Relaxed structures from a DFT study of Se on Si's site next to interstitial F in Si (Fd-3m)

They can include metastable forms, forms that only their symmetry keeps from distorting, and reference structures, such as a clean host or a free molecule. Many lattices were held, and may come from another functional. Learned potentials proposed many of the starting structures, and made any amorphous part.

A supercell with the defect (1 F, 1 Se and 215 Si atoms, charge +1), relaxed in r2SCAN:
217
Lattice="16.3327 0 0 0 0 16.3327 0 -16.3327 0" pbc="T T T"
Si 6.118 -15.651 0.683
Si 0.679 -15.649 0.689
Si 11.557 -15.649 0.699
Si 3.404 -12.929 0.685
Si 8.842 -12.929 0.686
Si 14.283 -12.921 0.698
Si 0.681 -10.191 0.697
Si 6.124 -10.209 0.68
Si 11.566 -10.207 0.687
Si 3.409 -7.493 0.669
Si 8.848 -7.488 0.68
Si 14.288 -7.482 0.684
Si 0.681 -4.768 0.68
Si 6.132 -4.77 0.67
Si 11.568 -4.769 0.687
Si 3.405 -2.043 0.679
Si 8.834 -2.045 0.694
Si 14.286 -2.044 0.69
Si 4.763 -14.287 2.043
Si 15.65 -14.288 2.047
Si 2.039 -11.569 2.043
Si 7.484 -11.568 2.044
Si 4.766 -8.85 2.038
Si 10.207 -8.847 2.045
Si 15.648 -8.848 2.045
Si 2.049 -6.138 2.025
Si 7.491 -6.126 2.038
Si 12.929 -6.125 2.046
Si 4.777 -3.407 2.026
Si 10.211 -3.402 2.043
Si 15.654 -3.407 2.04
Si 2.046 -0.681 2.039
Si 7.494 -0.676 2.035
Si 12.927 -0.68 2.048
Si 10.202 -14.286 2.054
Si 12.923 -11.566 2.055
Si 3.407 -15.655 3.399
Si 8.848 -15.653 3.412
Si 14.293 -15.656 3.406
Si 0.68 -12.932 3.407
Si 6.125 -12.932 3.403
Si 11.567 -12.931 3.416
Si 3.408 -10.216 3.399
Si 8.848 -10.212 3.404
Si 14.29 -10.212 3.414
Si 0.691 -7.506 3.384
Si 6.133 -7.493 3.397
Si 11.572 -7.49 3.404
Si 3.422 -4.784 3.375
Si 8.857 -4.77 3.399
Si 14.294 -4.767 3.402
Si 0.691 -2.051 3.394
Si 6.157 -2.051 3.373
Si 11.571 -2.043 3.409
Si 15.657 -6.161 4.726
Si 2.068 -3.425 4.725
Si 4.821 -0.678 4.707
Si 2.044 -14.294 4.765
Si 7.486 -14.288 4.764
Si 12.935 -14.297 4.771
Si 4.766 -11.573 4.763
Si 10.208 -11.569 4.77
Si 15.653 -11.579 4.776
Si 2.047 -8.858 4.757
Si 7.491 -8.851 4.763
Si 12.93 -8.847 4.767
Si 4.776 -6.134 4.755
Si 10.215 -6.127 4.763
Si 7.501 -3.407 4.754
Si 12.935 -3.403 4.767
Si 10.215 -0.681 4.773
Si 15.664 -0.689 4.753
Si 0.72 -4.837 6.05
Si 3.511 -2.086 6.018
Si 0.705 -15.687 6.12
Si 6.13 -15.655 6.12
Si 11.582 -15.653 6.142
Si 3.404 -12.934 6.125
Si 8.845 -12.932 6.125
Si 14.293 -12.95 6.144
Si 0.682 -10.211 6.125
Si 6.131 -10.216 6.122
Si 11.573 -10.209 6.125
Si 3.42 -7.507 6.112
Si 8.858 -7.494 6.121
Si 14.296 -7.489 6.123
Si 6.152 -4.783 6.111
Si 11.574 -4.765 6.126
Si 14.322 -2.056 6.12
Si 8.85 -2.044 6.125
Si 2.193 -0.721 7.341
Si 15.687 -3.506 7.385
Si 4.766 -14.293 7.483
Si 10.202 -14.288 7.489
Si 15.69 -14.314 7.501
Si 2.046 -11.569 7.484
Si 7.486 -11.571 7.488
Si 12.929 -11.567 7.49
Si 4.774 -8.858 7.483
Si 10.213 -8.848 7.488
Si 15.654 -8.85 7.484
Si 2.061 -6.153 7.468
Si 7.503 -6.136 7.482
Si 12.935 -6.124 7.485
Si 4.8 -3.422 7.464
Si 10.209 -3.407 7.484
Si 7.49 -0.681 7.482
Si 12.945 -0.714 7.499
Si 0.934 -2.254 8.547
Si 3.415 -15.685 8.825
Si 8.84 -15.649 8.848
Si 14.144 -15.509 8.819
Si 6.121 -12.931 8.848
Si 11.496 -12.86 8.84
Si 3.404 -10.21 8.847
Si 8.825 -10.186 8.846
Si 14.287 -10.204 8.848
Si 0.689 -7.493 8.84
Si 6.131 -7.491 8.839
Si 11.572 -7.483 8.848
Si 3.443 -4.8 8.816
Si 8.85 -4.766 8.847
Si 14.32 -4.772 8.834
Si 6.135 -2.049 8.839
Si 0.675 -12.914 8.854
Si 11.55 -2.035 8.855
F -0.001 -1.14 9.263
Si 2.036 -14.309 10.17
Si 7.482 -14.287 10.21
Si 12.819 -14.184 10.228
Si 4.755 -11.576 10.209
Si 15.642 -11.558 10.218
Si 10.164 -11.526 10.222
Si 2.045 -8.849 10.207
Si 7.475 -8.838 10.211
Si 12.927 -8.844 10.21
Si 4.781 -6.139 10.201
Si 10.213 -6.12 10.208
Si 15.659 -6.136 10.203
Si 2.095 -3.451 10.183
Si 7.489 -3.406 10.207
Si 12.937 -3.401 10.174
Si 4.778 -0.685 10.201
Si 10.193 -0.672 10.218
Se 14.914 -16.3 10.967
Si 0.686 -4.764 11.545
Si 3.406 -2.044 11.546
Si 6.125 -15.652 11.57
Si 11.532 -15.639 11.59
Si 3.388 -12.946 11.571
Si 8.828 -12.919 11.576
Si 14.274 -12.898 11.589
Si 0.679 -10.203 11.572
Si 6.113 -10.207 11.571
Si 11.556 -10.192 11.576
Si 3.402 -7.482 11.564
Si 8.843 -7.479 11.571
Si 14.291 -7.486 11.569
Si 6.122 -4.762 11.566
Si 11.577 -4.755 11.574
Si 8.839 -2.042 11.574
Si 0.726 -15.508 11.718
Si 14.138 -2.104 11.723
Si 4.76 -14.293 12.928
Si 10.181 -14.277 12.947
Si 2.038 -11.564 12.932
Si 7.472 -11.561 12.937
Si 12.913 -11.546 12.946
Si 4.76 -8.841 12.929
Si 10.199 -8.836 12.937
Si 15.65 -8.844 12.934
Si 2.04 -6.119 12.925
Si 7.48 -6.122 12.929
Si 12.932 -6.123 12.928
Si 4.759 -3.399 12.926
Si 10.2 -3.401 12.935
Si 15.68 -3.402 12.931
Si 2.035 -0.708 12.93
Si 7.481 -0.678 12.934
Si 15.639 -14.188 13.04
Si 12.821 -0.674 13.04
Si 3.39 -15.645 14.286
Si 8.827 -15.647 14.305
Si 14.272 -15.639 14.328
Si 6.112 -12.925 14.295
Si 11.558 -12.923 14.301
Si 3.402 -10.204 14.286
Si 8.841 -10.205 14.295
Si 14.282 -10.192 14.303
Si 0.678 -7.48 14.288
Si 6.124 -7.486 14.288
Si 11.563 -7.478 14.295
Si 3.401 -4.762 14.287
Si 8.84 -4.766 14.289
Si 14.282 -4.756 14.288
Si 0.671 -2.035 14.314
Si 6.118 -2.039 14.29
Si 0.688 -12.859 14.364
Si 11.495 -2.054 14.365
Si 2.039 -8.846 15.647
Si 4.766 -6.125 15.645
Si 15.65 -6.12 15.65
Si 7.485 -3.399 15.648
Si 4.756 -0.678 15.649
Si 2.037 -14.284 15.663
Si 7.472 -14.283 15.659
Si 12.913 -14.277 15.677
Si 4.757 -11.564 15.653
Si 10.2 -11.563 15.659
Si 15.635 -11.529 15.693
Si 7.483 -8.844 15.653
Si 12.921 -8.836 15.659
Si 10.204 -6.12 15.654
Si 2.044 -3.406 15.654
Si 12.922 -3.402 15.664
Si 10.168 -0.667 15.692
Si 15.641 -0.672 15.67

A supercell with the defect (1 F, 1 Se and 63 Si atoms, charge +1), relaxed in r2SCAN:
65
Lattice="10.8884 0 0 0 0 10.8885 0 -10.8885 0" pbc="T T T"
Se 9.471 -10.864 0.075
Si 6.096 -10.204 0.697
Si 3.385 -7.496 0.678
Si 8.832 -7.468 0.699
Si 0.682 -4.767 0.663
Si 6.123 -4.749 0.687
Si 3.402 -2.044 0.663
Si 0.732 -10.075 0.818
Si 8.708 -2.115 0.818
Si 4.746 -8.839 2.048
Si 2.035 -6.125 2.031
Si 7.476 -6.109 2.049
Si 4.759 -3.391 2.04
Si 10.236 -3.407 2.043
Si 2.04 -0.71 2.041
Si 10.199 -8.765 2.138
Si 7.401 -0.683 2.128
Si 3.385 -10.203 3.402
Si 8.836 -10.21 3.434
Si 6.123 -7.489 3.408
Si 3.413 -4.783 3.378
Si 8.83 -4.751 3.408
Si 6.081 -2.051 3.445
Si 0.678 -2.045 3.417
Si 0.691 -7.44 3.451
Si 2.063 -3.423 4.732
Si 2.034 -8.843 4.771
Si 7.484 -8.845 4.782
Si 4.769 -6.128 4.761
Si 10.193 -6.119 4.77
Si 7.48 -3.39 4.774
Si 4.776 -0.66 4.753
Si 10.211 -0.681 4.771
Si 3.485 -2.083 6.043
Si 0.704 -10.241 6.126
Si 6.136 -10.212 6.145
Si 3.416 -7.506 6.118
Si 8.851 -7.504 6.146
Si 0.711 -4.811 6.079
Si 6.146 -4.783 6.122
Si 8.872 -2.057 6.13
Si 10.235 -3.487 7.41
Si 2.183 -0.71 7.353
Si 10.247 -8.868 7.499
Si 4.766 -8.847 7.491
Si 2.059 -6.144 7.47
Si 7.496 -6.13 7.491
Si 4.791 -3.419 7.469
Si 7.5 -0.714 7.496
Si 0.919 -2.226 8.565
Si 3.411 -10.238 8.826
Si 8.704 -10.072 8.815
Si 0.681 -7.475 8.847
Si 6.065 -7.429 8.838
Si 3.411 -4.772 8.824
Si 8.87 -4.774 8.84
Si 6.112 -2.042 8.849
F 10.881 -1.095 9.259
Si 2.039 -8.862 10.166
Si 7.381 -8.751 10.225
Si 4.738 -6.097 10.214
Si 10.203 -6.13 10.215
Si 2.071 -3.43 10.193
Si 7.492 -3.405 10.17
Si 4.763 -0.676 10.209

A supercell with the defect (1 F, 1 Se and 63 Si atoms, charge +1), relaxed in HSE06:
65
Lattice="10.8884 0 0 0 0 10.8885 0 -10.8885 0" pbc="T T T"
Se 9.458 -10.846 0.076
Si 6.097 -10.203 0.694
Si 3.383 -7.496 0.678
Si 8.832 -7.468 0.695
Si 0.684 -4.766 0.659
Si 6.123 -4.747 0.686
Si 3.401 -2.046 0.659
Si 0.722 -10.074 0.817
Si 8.707 -2.103 0.818
Si 4.747 -8.838 2.045
Si 2.034 -6.124 2.031
Si 7.478 -6.107 2.045
Si 4.758 -3.39 2.039
Si 10.239 -3.401 2.038
Si 2.037 -0.71 2.036
Si 10.196 -8.76 2.137
Si 7.397 -0.679 2.13
Si 3.384 -10.204 3.397
Si 8.835 -10.207 3.431
Si 6.124 -7.487 3.405
Si 3.413 -4.781 3.377
Si 8.834 -4.748 3.403
Si 0.679 -2.043 3.417
Si 6.078 -2.049 3.446
Si 0.689 -7.437 3.452
Si 2.062 -3.422 4.732
Si 2.035 -8.843 4.766
Si 7.483 -8.842 4.78
Si 4.769 -6.127 4.758
Si 10.193 -6.116 4.77
Si 7.482 -3.39 4.768
Si 4.77 -0.66 4.755
Si 10.209 -0.678 4.768
Si 3.477 -2.081 6.049
Si 0.702 -10.238 6.122
Si 6.134 -10.211 6.143
Si 3.416 -7.507 6.114
Si 8.849 -7.502 6.144
Si 0.71 -4.808 6.081
Si 6.147 -4.781 6.117
Si 8.87 -2.055 6.126
Si 10.233 -3.482 7.41
Si 2.17 -0.708 7.36
Si 10.248 -8.864 7.495
Si 4.764 -8.847 7.49
Si 2.06 -6.146 7.466
Si 7.494 -6.128 7.491
Si 4.792 -3.419 7.466
Si 7.498 -0.714 7.493
Si 0.925 -2.24 8.575
Si 3.408 -10.236 8.826
Si 8.707 -10.073 8.813
Si 0.68 -7.473 8.846
Si 6.067 -7.433 8.837
Si 3.425 -4.786 8.819
Si 8.868 -4.771 8.839
Si 6.11 -2.041 8.848
F 0.02 -1.153 9.351
Si 2.036 -8.86 10.166
Si 7.385 -8.753 10.221
Si 4.744 -6.103 10.216
Si 10.203 -6.128 10.213
Si 2.091 -3.45 10.186
Si 7.491 -3.4 10.171
Si 4.762 -0.674 10.207

A supercell with the defect (1 F, 1 Se and 63 Si atoms, charge +1), relaxed in PBEsol:
65
Lattice="10.8884 0 0 0 0 10.8885 0 -10.8885 0" pbc="T T T"
Se 9.442 -10.841 0.1
Si 6.103 -10.207 0.695
Si 3.387 -7.5 0.676
Si 8.835 -7.477 0.696
Si 0.684 -4.771 0.664
Si 6.125 -4.748 0.688
Si 3.406 -2.046 0.663
Si 0.738 -10.078 0.817
Si 8.71 -2.123 0.817
Si 4.751 -8.841 2.045
Si 2.038 -6.129 2.029
Si 7.479 -6.112 2.044
Si 4.761 -3.391 2.041
Si 10.242 -3.409 2.043
Si 2.043 -0.715 2.041
Si 10.2 -8.767 2.138
Si 7.402 -0.687 2.128
Si 3.383 -10.201 3.398
Si 8.837 -10.213 3.429
Si 6.126 -7.489 3.405
Si 3.415 -4.785 3.376
Si 8.827 -4.748 3.405
Si 0.679 -2.044 3.42
Si 0.69 -7.435 3.454
Si 6.075 -2.048 3.451
Si 2.064 -3.425 4.73
Si 2.034 -8.841 4.768
Si 7.485 -8.847 4.778
Si 4.771 -6.128 4.759
Si 10.188 -6.114 4.771
Si 7.479 -3.389 4.772
Si 4.769 -0.653 4.757
Si 10.21 -0.68 4.771
Si 3.484 -2.089 6.045
Si 0.707 -10.241 6.122
Si 6.139 -10.213 6.146
Si 3.42 -7.508 6.115
Si 8.853 -7.509 6.145
Si 0.714 -4.809 6.08
Si 6.149 -4.786 6.121
Si 8.873 -2.06 6.127
Si 10.236 -3.485 7.413
Si 2.182 -0.708 7.355
Si 10.253 -8.868 7.496
Si 4.769 -8.847 7.49
Si 2.062 -6.146 7.467
Si 7.499 -6.133 7.49
Si 4.794 -3.421 7.469
Si 7.5 -0.719 7.492
Si 0.911 -2.216 8.576
Si 3.413 -10.237 8.824
Si 8.706 -10.075 8.807
Si 0.682 -7.471 8.846
Si 6.061 -7.424 8.838
Si 3.407 -4.768 8.821
Si 8.871 -4.776 8.839
Si 6.109 -2.041 8.849
F 10.859 -1.082 9.29
Si 2.041 -8.861 10.162
Si 7.381 -8.752 10.221
Si 4.734 -6.091 10.217
Si 10.203 -6.132 10.216
Si 2.07 -3.429 10.196
Si 7.491 -3.407 10.166
Si 4.764 -0.674 10.209

A supercell with the defect (1 F, 1 Se and 63 Si atoms, charge +1), relaxed in RPBE:
65
Lattice="10.8884 0 0 0 0 10.8885 0 -10.8885 0" pbc="T T T"
Se 9.443 -10.841 0.099
Si 6.099 -10.205 0.696
Si 3.386 -7.497 0.676
Si 8.833 -7.471 0.698
Si 0.684 -4.769 0.662
Si 6.124 -4.748 0.686
Si 3.404 -2.045 0.662
Si 0.739 -10.072 0.821
Si 8.705 -2.123 0.822
Si 4.748 -8.839 2.046
Si 2.037 -6.127 2.029
Si 7.477 -6.11 2.046
Si 4.76 -3.392 2.039
Si 10.241 -3.409 2.043
Si 2.042 -0.713 2.04
Si 10.198 -8.764 2.14
Si 7.398 -0.684 2.131
Si 3.384 -10.202 3.399
Si 8.836 -10.21 3.432
Si 6.125 -7.489 3.406
Si 3.414 -4.784 3.376
Si 8.829 -4.749 3.406
Si 6.076 -2.052 3.449
Si 0.679 -2.044 3.418
Si 0.692 -7.436 3.453
Si 2.063 -3.424 4.731
Si 2.035 -8.843 4.768
Si 7.484 -8.845 4.781
Si 4.77 -6.128 4.76
Si 10.189 -6.117 4.77
Si 7.481 -3.39 4.772
Si 4.772 -0.655 4.754
Si 10.21 -0.68 4.77
Si 3.484 -2.088 6.043
Si 0.705 -10.24 6.122
Si 6.137 -10.213 6.144
Si 3.418 -7.507 6.115
Si 8.852 -7.505 6.145
Si 0.713 -4.811 6.079
Si 6.148 -4.785 6.12
Si 8.873 -2.058 6.128
Si 10.235 -3.487 7.41
Si 2.183 -0.707 7.352
Si 10.25 -8.866 7.494
Si 4.767 -8.848 7.49
Si 2.061 -6.147 7.468
Si 7.498 -6.131 7.491
Si 4.793 -3.421 7.469
Si 7.499 -0.717 7.492
Si 0.923 -2.23 8.567
Si 3.413 -10.237 8.825
Si 8.7 -10.068 8.804
Si 0.681 -7.473 8.846
Si 6.063 -7.426 8.836
Si 3.413 -4.774 8.821
Si 8.871 -4.774 8.84
Si 6.111 -2.041 8.849
F 10.874 -1.096 9.295
Si 2.041 -8.861 10.163
Si 7.38 -8.749 10.223
Si 4.737 -6.095 10.216
Si 10.203 -6.132 10.216
Si 2.076 -3.435 10.195
Si 7.491 -3.407 10.168
Si 4.764 -0.675 10.209
